Computed properties of Cs2YAsSe (P-6m2)

The formula and the starting structure were drawn at random, so another structure may well be more stable.

We optimised the atoms and lattice with plane-wave LDA in GPAW, keeping the symmetry. We then ran the hybrid PBE0 (VASP) and r2SCAN (VASP) on the result. For comparison we relaxed it with the machine-learned potential SevenNet-l3i5+D3(BJ).

Computing times, on virtual CPUs of a shared server
Method | k-points | One run
LDA (GPAW) | 6×6×3 | 32 s on 2 CPUs
r2SCAN (VASP) | 6×6×3 | not given
PBE0 (VASP) | 4×4×1 | not given
SevenNet-l3i5+D3(BJ) | n/a | under 1 s on 1 CPU
One run is the wall time to compute the 5-atom cell from scratch, at fixed geometry with those k-points, plus any analysis of its bands, orbitals and charges, which differs between methods.

A machine-learned potential finds that this structure, once disturbed, distorts and gains at least 19 meV per atom. The PBE0 k-mesh misses a band edge, which was reached by a step of 0.14 eV along the LDA bands.

data_Cs2YAsSe
_symmetry_space_group_name_H-M 'P-6m2'
_symmetry_Int_Tables_number 187
_cell_length_a 4.674
_cell_length_b 4.674
_cell_length_c 10.413
_cell_angle_alpha 90
_cell_angle_beta 90
_cell_angle_gamma 120
loop_
_atom_site_label
_atom_site_fract_x
_atom_site_fract_y
_atom_site_fract_z
As1 0.6667 0.3333 0.5
Se1 0.6667 0.3333 0
Y1 0 0 0.5
Cs1 0.3333 0.6667 0.1857

Cs has 3 Se at 3.32 Å; Y has 3 As at 2.70 Å.

Property | Method and value
Band gap (eV) | LDA gives 0.09, PBE0 gives 1.18, r2SCAN gives 0.33
Formation energy (eV/atom) | LDA gives −0.697, SevenNet-l3i5+D3(BJ) gives −0.682
Volume per atom (Å³) | LDA gives 39.41, SevenNet-l3i5+D3(BJ) gives 43.98
Harmonic-mean electron mass (m_e) | r2SCAN gives 0.255

The LDA gap is so narrow that the bands may be crossed or inverted.

At 0 K, SevenNet-l3i5+D3(BJ) finds almost no stiffness against one strain.